Relaxed structures from a DFT study of the gas-phase oxidative addition WCp2 + H2O → WHCp2(OH)

They can include metastable forms and fragments. Learned potentials proposed many of the starting structures.

A free molecule (10 C, 12 H, 1 O and 1 W atoms, singlet), relaxed in ωB97X-D3(BJ):
24
pbc="F F F"
W 0.201 0.068 -0.19
C 0.384 0.942 1.875
H -0.151 1.822 2.224
C -0.038 -0.426 1.971
H -0.966 -0.772 2.416
C 1.026 -1.278 1.487
H 1.035 -2.365 1.458
C 2.106 -0.424 1.157
H 3.026 -0.746 0.675
C 1.729 0.918 1.364
H 2.348 1.791 1.165
C -1.26 0.907 -1.812
H -1.028 1.777 -2.421
C -1.852 0.933 -0.501
H -2.236 1.814 0.009
C -1.967 -0.433 -0.079
H -2.467 -0.778 0.822
C -1.418 -1.288 -1.109
H -1.385 -2.375 -1.112
C -1.026 -0.436 -2.17
H -0.488 -0.76 -3.059
H 0.77 1.573 -0.73
O 1.606 -0.601 -1.509
H 2.052 0.138 -1.932
